Relaxed crystal structures

VH (Fm-3m), relaxed in r2SCAN+rVV10:
{"group": "Fm-3m", "cell": {"a": 3.914}, "sites": [["V", "4a", 0, 0, 0], ["H", "4b", 0.5, 0.5, 0.5]]}

VH2 (Fm-3m), relaxed in r2SCAN+rVV10:
{"group": "Fm-3m", "cell": {"a": 4.179}, "sites": [["V", "4a", 0, 0, 0], ["H", "8c", 0.25, 0.25, 0.25]]}

VN (Fm-3m), relaxed in r2SCAN+rVV10:
{"group": "Fm-3m", "cell": {"a": 4.138}, "sites": [["V", "4a", 0, 0, 0], ["N", "4b", 0.5, 0.5, 0.5]]}

VC (Fm-3m), relaxed in r2SCAN+rVV10:
{"group": "Fm-3m", "cell": {"a": 4.138}, "sites": [["V", "4a", 0, 0, 0], ["C", "4b", 0.5, 0.5, 0.5]]}

V8C7 (Fm-3m), relaxed in r2SCAN+rVV10:
{"group": "Fm-3m", "cell": {"a": 8.239}, "sites": [["V", "24e", 0.2566, 0, 0], ["V", "8c", 0.25, 0.25, 0.25], ["C", "24d", 0, 0.25, 0.25], ["C", "4b", 0.5, 0.5, 0.5]]}

VP (Fm-3m), relaxed in r2SCAN+rVV10:
{"group": "Fm-3m", "cell": {"a": 4.878}, "sites": [["V", "4a", 0, 0, 0], ["P", "4b", 0.5, 0.5, 0.5]]}
